Relaxed structures: Ni3C

In Ni3C, one Ni atom in 18 was replaced by Cu or Pd. All runs used one cell of 24 atoms, in which the atoms and the lattice relaxed.

Cu substituting for Ni in Ni3C (P6322), 1 in 18, relaxed in r2SCAN:
24
Lattice="-2.2679 3.9314 4.2719 -2.2684 -3.9701 4.3071 4.5364 -0.0189 4.2895" pbc="T T T"
Ni -0.736 -1.297 4.293
Ni 1.476 -0.019 4.288
Ni -0.726 1.262 4.295
C -2.277 -1.337 5.37
C 2.258 -1.339 5.367
C 0.05 2.554 5.392
Ni 0.73 -1.322 6.442
Ni -1.483 -0.024 6.447
Ni 3.07 -0.032 6.435
Ni 0.738 1.211 6.446
Ni -1.51 2.679 6.405
Ni -1.54 -2.678 6.45
C -0.004 -2.673 7.516
C 2.275 1.271 7.513
C -2.243 1.35 7.45
Ni 1.525 -2.702 8.588
Ni -0.736 -1.316 8.587
Cu -3.106 -0.037 8.571
Ni 1.471 -0.038 8.59
Ni -0.752 1.241 8.566
Ni 1.52 2.622 8.564
Ni 0.724 -1.347 10.732
Ni -1.466 -0.048 10.71
Ni 0.745 1.241 10.708

Cu substituting for Ni in Ni3C (P6322), 1 in 18, relaxed in PBEsol:
24
Lattice="-2.2579 3.9139 4.2678 -2.2585 -3.9495 4.3002 4.5164 -0.0173 4.284" pbc="T T T"
Ni -0.734 -1.288 4.287
Ni 1.468 -0.018 4.283
Ni -0.724 1.257 4.29
C -2.267 -1.329 5.363
C 2.248 -1.331 5.359
C 0.045 2.549 5.381
Ni -1.534 -2.665 6.441
Ni 0.726 -1.312 6.434
Ni -1.475 -0.021 6.437
Ni 3.056 -0.031 6.427
Ni 0.736 1.211 6.437
Ni -1.505 2.665 6.399
C -2.236 1.34 7.446
C -0.004 -2.658 7.505
C 2.265 1.268 7.503
Ni 1.519 -2.687 8.577
Ni -0.731 -1.308 8.576
Cu -3.085 -0.034 8.561
Ni 1.464 -0.035 8.578
Ni -0.747 1.239 8.556
Ni 1.515 2.614 8.554
Ni 0.72 -1.336 10.717
Ni -1.459 -0.044 10.698
Ni 0.74 1.238 10.695

Pd substituting for Ni in Ni3C (P6322), 1 in 18, relaxed in r2SCAN:
24
Lattice="-2.2793 3.9226 4.2769 -2.2817 -4.013 4.3584 4.5575 -0.0432 4.3158" pbc="T T T"
Ni -0.747 -1.301 4.32
Ni 1.487 -0.037 4.323
Ni -0.725 1.217 4.33
C -2.285 -1.364 5.41
C 2.249 -1.374 5.407
C 0.071 2.509 5.438
Ni -1.473 -0.034 6.45
Ni 0.719 -1.381 6.483
Ni 3.09 -0.08 6.472
Ni 0.765 1.161 6.486
Ni -1.498 2.657 6.465
Ni -1.583 -2.689 6.551
C -2.255 1.335 7.472
C -0.022 -2.732 7.569
C 2.306 1.224 7.56
Pd -3.131 -0.09 8.626
Ni 1.488 -0.092 8.637
Ni -0.746 1.205 8.596
Ni 1.485 2.558 8.592
Ni 1.484 -2.741 8.667
Ni -0.728 -1.379 8.662
Ni 0.744 1.202 10.735
Ni 0.709 -1.448 10.772
Ni -1.452 -0.128 10.818

Pd substituting for Ni in Ni3C (P6322), 1 in 18, relaxed in PBEsol:
24
Lattice="-2.2694 3.9043 4.2746 -2.2716 -3.9869 4.3494 4.5377 -0.0394 4.3103" pbc="T T T"
Ni -0.745 -1.291 4.314
Ni 1.477 -0.033 4.319
Ni -0.724 1.214 4.325
C -2.275 -1.353 5.401
C 2.24 -1.361 5.4
C 0.066 2.506 5.426
Ni -1.466 -0.029 6.441
Ni -1.576 -2.673 6.538
Ni 0.715 -1.367 6.473
Ni 3.076 -0.075 6.465
Ni 0.763 1.164 6.477
Ni -1.492 2.644 6.459
C 2.295 1.227 7.55
C -2.248 1.326 7.47
C -0.021 -2.711 7.558
Ni -0.723 -1.365 8.647
Pd -3.111 -0.083 8.616
Ni 1.481 -0.084 8.623
Ni -0.74 1.206 8.586
Ni 1.481 2.555 8.585
Ni 1.481 -2.723 8.654
Ni 0.74 1.201 10.724
Ni 0.706 -1.426 10.758
Ni -1.446 -0.116 10.802
